Relaxed structures from a DFT study of the (41-53) twin boundary in hcp Ru

They can include metastable forms and reference structures, such as a clean host or a free molecule. Learned potentials proposed many of the starting structures, and made any amorphous part.

One form of the boundary (Ru102), relaxed in r2SCAN:
102
Lattice="6.3328 0 0 -2.3271 8.8635 0 0 0 25.1829" pbc="T T T"
Ru 0.111 1.767 0.026
Ru 0.972 4.28 0.252
Ru 4.714 3.811 0.502
Ru -0.762 6.32 0.747
Ru 2.989 5.832 0.959
Ru 3.846 8.286 1.208
Ru 1.247 7.862 1.526
Ru 4.428 1.48 1.729
Ru 1.847 0.978 1.945
Ru 2.693 3.484 2.13
Ru 0.12 3.005 2.391
Ru 0.989 5.55 2.618
Ru 4.698 5.039 2.888
Ru -0.754 7.523 3.277
Ru 2.982 7.035 3.438
Ru -0.157 0.651 3.566
Ru 3.583 0.185 3.937
Ru 4.4 2.723 4.11
Ru 1.882 2.238 4.3
Ru 2.719 4.707 4.533
Ru 0.098 4.325 4.58
Ru 0.933 6.729 5.312
Ru -0.182 1.93 5.72
Ru -1.645 6.291 5.684
Ru 2.993 8.338 5.72
Ru -0.748 8.817 5.719
Ru 0.144 4.424 6.837
Ru 2.747 4.74 6.897
Ru 1.917 2.25 7.112
Ru 4.441 2.765 7.319
Ru 3.62 0.171 7.483
Ru -0.11 0.639 7.855
Ru 3.044 7.046 8.009
Ru -0.697 7.515 8.176
Ru 4.752 5.051 8.561
Ru 1.045 5.548 8.858
Ru 0.164 3.013 9.008
Ru 2.736 3.487 9.289
Ru 1.895 0.989 9.475
Ru 4.469 1.488 9.688
Ru 1.302 7.874 9.901
Ru 3.913 8.285 10.196
Ru 3.048 5.832 10.479
Ru -0.709 6.319 10.695
Ru 4.766 3.812 10.93
Ru 1.027 4.284 11.168
Ru 0.155 1.772 11.396
Ru 2.758 2.247 11.653
Ru -0.423 8.639 11.91
Ru 4.481 0.229 12.108
Ru 1.306 6.622 12.37
Ru 3.895 7.097 12.618
Ru 3.033 4.583 12.844
Ru -0.709 5.052 13.094
Ru 4.767 2.543 13.338
Ru 1.017 3.031 13.55
Ru 0.16 0.577 13.8
Ru 2.759 1.001 14.117
Ru -0.422 7.384 14.32
Ru 2.159 7.885 14.536
Ru 1.313 5.38 14.722
Ru 3.886 5.858 14.983
Ru 3.016 3.314 15.21
Ru -0.692 3.824 15.479
Ru 4.76 1.34 15.868
Ru 1.024 1.828 16.029
Ru 4.163 8.213 16.157
Ru 0.423 8.679 16.529
Ru -0.395 6.14 16.701
Ru 2.124 6.626 16.892
Ru 1.287 4.157 17.124
Ru 3.908 4.538 17.172
Ru 3.073 2.134 17.903
Ru 4.754 0.047 18.311
Ru 1.013 0.525 18.312
Ru 5.651 2.572 18.275
Ru 4.188 6.934 18.311
Ru 3.862 4.44 19.429
Ru 1.258 4.123 19.488
Ru 2.089 6.613 19.703
Ru -0.436 6.098 19.91
Ru 0.385 8.693 20.075
Ru 4.115 8.225 20.446
Ru 0.962 1.818 20.6
Ru 4.703 1.348 20.767
Ru -0.746 3.812 21.152
Ru 2.96 3.316 21.45
Ru 3.842 5.851 21.6
Ru 1.27 5.376 21.88
Ru 2.11 7.874 22.067
Ru -0.463 7.376 22.279
Ru 2.704 0.989 22.492
Ru 0.093 0.579 22.788
Ru 0.958 3.032 23.07
Ru 4.715 2.544 23.287
Ru -0.761 5.052 23.521
Ru 2.979 4.58 23.76
Ru 3.851 7.092 23.988
Ru 1.248 6.616 24.244
Ru 4.429 0.224 24.501
Ru -0.475 8.635 24.7
Ru 2.7 2.242 24.961

One form of the boundary (Ru100), relaxed in r2SCAN:
100
Lattice="6.3328 0 0 -2.3271 8.8635 0 0 0 24.6835" pbc="T T T"
Ru 1.074 2.741 0.148
Ru 4.824 2.267 0.37
Ru -0.642 4.758 0.604
Ru 3.088 4.297 0.856
Ru 3.945 6.787 1.082
Ru 1.367 6.305 1.318
Ru 2.213 8.805 1.585
Ru -0.371 8.353 1.826
Ru 2.797 1.967 2.067
Ru 0.217 1.492 2.329
Ru 1.091 3.978 2.556
Ru 4.833 3.477 2.8
Ru -0.646 6.04 2.922
Ru 3.106 5.484 3.256
Ru 3.946 7.953 3.494
Ru 1.338 7.542 3.719
Ru 4.501 1.16 3.983
Ru 1.966 0.661 4.221
Ru 2.821 3.136 4.528
Ru 0.203 2.743 4.738
Ru 1.091 5.24 4.895
Ru 4.92 4.821 4.986
Ru -0.805 7.233 5.521
Ru 6.216 0.349 5.71
Ru 3.005 6.613 6.049
Ru 1.243 8.524 6.063
Ru 1.753 3.849 6.791
Ru 3.425 1.888 7.109
Ru 4.333 4.245 7.056
Ru -0.255 2.253 7.425
Ru 1.552 0.142 7.793
Ru 2.985 8.606 7.857
Ru -1.65 6.562 8.14
Ru 0.942 7.021 8.268
Ru 0.052 4.56 8.67
Ru 2.625 5.03 8.892
Ru 1.785 2.486 9.091
Ru 4.364 2.963 9.355
Ru 3.531 0.494 9.561
Ru -0.216 1 9.884
Ru 2.936 7.328 10.079
Ru -0.798 7.827 10.268
Ru 4.65 5.343 10.539
Ru 0.913 5.826 10.803
Ru 0.057 3.353 11.027
Ru 2.639 3.797 11.258
Ru 1.8 1.298 11.51
Ru 4.383 1.777 11.74
Ru 1.192 8.15 11.987
Ru 3.802 8.605 12.233
Ru 2.932 6.122 12.49
Ru -0.818 6.596 12.712
Ru 4.648 4.106 12.946
Ru 0.918 4.566 13.198
Ru 0.061 2.076 13.424
Ru 2.639 2.558 13.66
Ru 1.793 0.059 13.927
Ru 4.376 0.511 14.168
Ru 1.208 6.897 14.409
Ru 3.789 7.371 14.671
Ru 2.914 4.886 14.898
Ru -0.828 5.387 15.142
Ru 4.652 2.823 15.264
Ru 0.9 3.38 15.598
Ru 0.06 0.911 15.835
Ru 2.667 1.322 16.061
Ru -0.496 7.703 16.325
Ru 2.04 8.203 16.563
Ru 1.185 5.728 16.869
Ru 3.802 6.12 17.08
Ru 2.915 3.624 17.237
Ru -0.914 4.043 17.328
Ru 4.811 1.63 17.863
Ru -2.21 8.514 18.052
Ru 2.763 0.339 18.404
Ru 1 2.25 18.391
Ru 2.253 5.014 19.133
Ru -0.328 4.619 19.398
Ru 0.581 6.975 19.451
Ru 4.261 6.61 19.767
Ru 2.453 8.722 20.134
Ru 1.021 0.258 20.199
Ru 5.656 2.302 20.481
Ru 3.064 1.842 20.61
Ru 3.954 4.303 21.012
Ru 1.381 3.833 21.234
Ru 2.221 6.377 21.433
Ru -0.358 5.9 21.696
Ru 0.475 8.369 21.902
Ru 4.221 7.863 22.226
Ru 1.07 1.535 22.42
Ru 4.804 1.037 22.61
Ru -0.645 3.521 22.881
Ru 3.093 3.037 23.145
Ru 3.949 5.51 23.369
Ru 1.367 5.066 23.6
Ru 2.206 7.565 23.852
Ru -0.378 7.087 24.082
Ru 2.814 0.713 24.329
Ru 0.204 0.259 24.575

One form of the boundary (Ru100), relaxed in r2SCAN:
100
Lattice="6.3328 0 0 -2.3271 8.8635 0 0 0 24.7104" pbc="T T T"
Ru -0.771 4.992 0.151
Ru 2.979 4.515 0.369
Ru 3.835 7.008 0.622
Ru 1.234 6.55 0.891
Ru 4.423 0.173 1.141
Ru -0.484 8.562 1.326
Ru 2.695 2.189 1.565
Ru 0.106 1.734 1.858
Ru 0.959 4.226 2.072
Ru 4.708 3.753 2.306
Ru -0.781 6.235 2.559
Ru 2.979 5.758 2.817
Ru 3.837 8.216 3.001
Ru 1.235 7.783 3.329
Ru 4.425 1.437 3.513
Ru 1.855 0.904 3.698
Ru 2.683 3.419 3.913
Ru 0.118 2.975 4.242
Ru 0.955 5.454 4.549
Ru 4.701 4.973 4.754
Ru -0.772 7.443 5.065
Ru 2.955 6.981 5.235
Ru -0.14 0.599 5.288
Ru 3.575 0.186 5.677
Ru 1.916 2.168 6.02
Ru 4.393 2.743 5.997
Ru 2.648 4.653 6.26
Ru 0.969 6.706 7.067
Ru -0.136 1.959 7.351
Ru 4.677 6.278 7.367
Ru 2.987 8.363 7.413
Ru -0.747 8.77 7.418
Ru 0.102 4.43 8.091
Ru 2.727 4.818 8.57
Ru 1.945 2.272 8.734
Ru 4.431 2.844 8.884
Ru 3.635 0.253 9.121
Ru -0.104 0.709 9.487
Ru 3.061 7.117 9.65
Ru -0.688 7.586 9.809
Ru 4.804 5.109 10.087
Ru 1.012 5.586 10.322
Ru 0.184 3.114 10.527
Ru 2.755 3.539 10.867
Ru 1.908 1.054 11.093
Ru 4.492 1.561 11.291
Ru 1.302 7.913 11.493
Ru 3.921 8.348 11.806
Ru 3.041 5.886 12.039
Ru -0.714 6.358 12.272
Ru 4.777 3.871 12.506
Ru 1.027 4.349 12.724
Ru 0.171 1.856 12.977
Ru 2.772 2.314 13.246
Ru -0.417 8.691 13.496
Ru 4.489 0.302 13.681
Ru 1.311 6.675 13.92
Ru 3.9 7.13 14.213
Ru 3.047 4.638 14.427
Ru -0.703 5.111 14.661
Ru 4.786 2.628 14.914
Ru 1.027 3.106 15.172
Ru 0.169 0.647 15.356
Ru 2.771 1.081 15.684
Ru -0.419 7.427 15.869
Ru 2.151 7.96 16.053
Ru 1.323 5.445 16.268
Ru 3.887 5.889 16.597
Ru 3.05 3.409 16.904
Ru -0.696 3.891 17.109
Ru 4.778 1.421 17.42
Ru 1.05 1.882 17.59
Ru 4.146 8.265 17.643
Ru 0.431 8.677 18.032
Ru -0.387 6.121 18.352
Ru 2.089 6.696 18.375
Ru 1.357 4.21 18.616
Ru 3.037 2.158 19.422
Ru -0.672 2.585 19.722
Ru 4.142 6.904 19.706
Ru 4.753 0.093 19.773
Ru 1.019 0.501 19.768
Ru 3.903 4.433 20.447
Ru 1.279 4.045 20.925
Ru 2.061 6.591 21.089
Ru -0.425 6.02 21.24
Ru 0.371 8.611 21.477
Ru 4.11 8.154 21.842
Ru 0.944 1.747 22.005
Ru 4.694 1.277 22.164
Ru -0.799 3.754 22.442
Ru 2.994 3.277 22.677
Ru 3.822 5.749 22.882
Ru 1.251 5.324 23.222
Ru 2.097 7.809 23.448
Ru -0.487 7.302 23.647
Ru 2.704 0.951 23.848
Ru 0.085 0.515 24.161
Ru 0.964 2.977 24.394
Ru 4.72 2.506 24.627

The cleaved cell (Ru102, net moment 2.9 μB), relaxed in r2SCAN:
102
Lattice="6.3328 0 0 -2.3271 8.8635 0 0 0 38.1829" pbc="T T F"
Ru 0.19 4.177 6.947
Ru 2.788 4.719 7.183
Ru 1.899 2.278 7.426
Ru 4.448 2.722 7.608
Ru 3.643 0.273 7.883
Ru -0.143 0.676 8.062
Ru 3.033 7.102 8.287
Ru -0.724 7.538 8.535
Ru 4.81 5.058 8.767
Ru 1.007 5.517 8.944
Ru 0.187 3.033 9.218
Ru 2.768 3.499 9.449
Ru 1.91 1.002 9.702
Ru 4.497 1.474 9.931
Ru 1.322 7.841 10.151
Ru 3.905 8.324 10.399
Ru 3.041 5.845 10.64
Ru -0.692 6.324 10.891
Ru 4.768 3.817 11.159
Ru 1.037 4.29 11.384
Ru 0.168 1.786 11.637
Ru 2.763 2.255 11.884
Ru -0.423 8.647 12.133
Ru 4.486 0.239 12.346
Ru 1.303 6.625 12.587
Ru 3.899 7.095 12.827
Ru 3.037 4.585 13.06
Ru -0.707 5.059 13.317
Ru 4.771 2.556 13.554
Ru 1.025 3.044 13.761
Ru 0.158 0.579 14.027
Ru 2.765 1.008 14.339
Ru -0.42 7.39 14.541
Ru 2.163 7.888 14.758
Ru 1.318 5.388 14.938
Ru 3.889 5.867 15.194
Ru 3.02 3.322 15.424
Ru -0.685 3.831 15.694
Ru 4.762 1.348 16.098
Ru 1.031 1.837 16.253
Ru 4.165 8.218 16.377
Ru 0.424 8.689 16.74
Ru -0.395 6.147 16.913
Ru 2.125 6.629 17.105
Ru 1.286 4.167 17.346
Ru 3.914 4.538 17.387
Ru 3.065 2.142 18.154
Ru 4.753 0.051 18.526
Ru 1.013 0.52 18.529
Ru 5.648 2.571 18.499
Ru 4.184 6.93 18.53
Ru 3.86 4.44 19.645
Ru 1.258 4.126 19.704
Ru 2.086 6.617 19.921
Ru -0.437 6.104 20.124
Ru 0.385 8.694 20.294
Ru 4.113 8.229 20.665
Ru 0.964 1.82 20.815
Ru 4.704 1.351 20.979
Ru -0.746 3.814 21.366
Ru 2.956 3.319 21.668
Ru 3.839 5.854 21.817
Ru 1.266 5.374 22.094
Ru 2.105 7.873 22.284
Ru -0.471 7.375 22.494
Ru 2.703 0.993 22.713
Ru 0.089 0.581 22.998
Ru 0.955 3.037 23.294
Ru 4.712 2.552 23.505
Ru -0.763 5.048 23.731
Ru 2.974 4.576 23.973
Ru 3.847 7.091 24.206
Ru 1.24 6.613 24.458
Ru 4.427 0.233 24.701
Ru -0.483 8.637 24.916
Ru 2.693 2.248 25.175
Ru 0.107 1.781 25.432
Ru 0.963 4.275 25.667
Ru 4.704 3.806 25.896
Ru -0.772 6.295 26.131
Ru 2.979 5.837 26.378
Ru 3.835 8.313 26.594
Ru 1.24 7.853 26.861
Ru 4.436 1.49 27.11
Ru 1.842 1.007 27.335
Ru 2.697 3.5 27.585
Ru 0.116 3.028 27.863
Ru 0.97 5.506 28.092
Ru 4.715 5.03 28.318
Ru -0.763 7.528 28.549
Ru 2.986 7.056 28.777
Ru 6.146 0.671 29.029
Ru 3.578 0.233 29.266
Ru 4.438 2.696 29.531
Ru 1.884 2.229 29.72
Ru 2.664 4.713 29.942
Ru 0.061 4.306 30.219
Ru 0.934 6.756 30.411
Ru -1.624 6.329 30.589
Ru -0.801 8.75 30.85
Ru 2.979 8.283 31.063
Ru -0.078 1.915 31.236

The cleaved cell (Ru102, net moment 0.5 μB), relaxed in r2SCAN:
102
Lattice="6.3328 0 0 -2.3271 8.8635 0 0 0 38.1829" pbc="T T F"
Ru 2.86 4.723 6.879
Ru 1.916 2.226 7.057
Ru 4.474 2.699 7.267
Ru 3.645 0.278 7.525
Ru -0.129 0.701 7.703
Ru 3.012 7.117 7.9
Ru -0.724 7.525 8.172
Ru 4.824 5.041 8.398
Ru 1.047 5.51 8.582
Ru 0.19 3.042 8.852
Ru 2.759 3.48 9.09
Ru 1.922 0.996 9.341
Ru 4.505 1.474 9.564
Ru 1.324 7.84 9.794
Ru 3.909 8.315 10.033
Ru 3.062 5.837 10.249
Ru -0.693 6.315 10.527
Ru 4.784 3.815 10.784
Ru 1.05 4.302 11.006
Ru 0.178 1.796 11.247
Ru 2.774 2.256 11.52
Ru -0.408 8.651 11.762
Ru 4.499 0.238 11.979
Ru 1.314 6.624 12.215
Ru 3.91 7.097 12.449
Ru 3.046 4.588 12.687
Ru -0.696 5.057 12.948
Ru 4.783 2.556 13.187
Ru 1.035 3.043 13.388
Ru 0.171 0.581 13.652
Ru 2.778 1.009 13.969
Ru -0.409 7.389 14.169
Ru 2.175 7.887 14.388
Ru 1.332 5.387 14.568
Ru 3.902 5.868 14.825
Ru 3.033 3.322 15.052
Ru -0.671 3.832 15.326
Ru 4.776 1.349 15.725
Ru 1.042 1.837 15.877
Ru -2.151 8.217 16.005
Ru 0.44 8.688 16.37
Ru -0.381 6.148 16.542
Ru 2.139 6.631 16.736
Ru 1.3 4.167 16.975
Ru 3.925 4.54 17.015
Ru 3.083 2.142 17.769
Ru -0.667 2.572 18.128
Ru 4.769 0.054 18.157
Ru 1.031 0.523 18.157
Ru 4.202 6.934 18.159
Ru 1.282 4.131 19.33
Ru 3.885 4.443 19.273
Ru 2.108 6.62 19.55
Ru -0.414 6.107 19.749
Ru 0.408 8.7 19.923
Ru 4.139 8.233 20.292
Ru 0.991 1.824 20.443
Ru 4.73 1.357 20.607
Ru -0.719 3.82 20.995
Ru 2.982 3.324 21.296
Ru 3.866 5.859 21.445
Ru 1.292 5.38 21.724
Ru 2.132 7.878 21.911
Ru -0.443 7.38 22.123
Ru 2.729 0.999 22.34
Ru 0.113 0.587 22.623
Ru 0.982 3.042 22.921
Ru 4.74 2.558 23.134
Ru -0.737 5.054 23.362
Ru 3.002 4.583 23.6
Ru 3.877 7.096 23.83
Ru 1.269 6.62 24.082
Ru 4.456 0.24 24.328
Ru -0.455 8.643 24.548
Ru 2.721 2.255 24.808
Ru 0.138 1.786 25.054
Ru 0.997 4.278 25.292
Ru 4.729 3.813 25.532
Ru -0.74 6.307 25.762
Ru 3.01 5.838 26.01
Ru 3.858 8.316 26.224
Ru 1.271 7.869 26.489
Ru 4.465 1.484 26.714
Ru 1.866 1.015 26.979
Ru 2.725 3.505 27.217
Ru 0.152 3.03 27.481
Ru 0.991 5.525 27.678
Ru 4.752 5.041 27.951
Ru -0.734 7.532 28.19
Ru 3.016 7.053 28.403
Ru -0.159 0.679 28.655
Ru 3.608 0.227 28.886
Ru 4.45 2.695 29.184
Ru 1.871 2.25 29.391
Ru 2.729 4.722 29.609
Ru 0.181 4.273 29.828
Ru 0.97 6.765 30.037
Ru -1.654 6.338 30.315
Ru -0.749 8.747 30.482
Ru 3.006 8.299 30.698
Ru -0.174 1.89 30.9
Ru 4.538 4.026 31.303
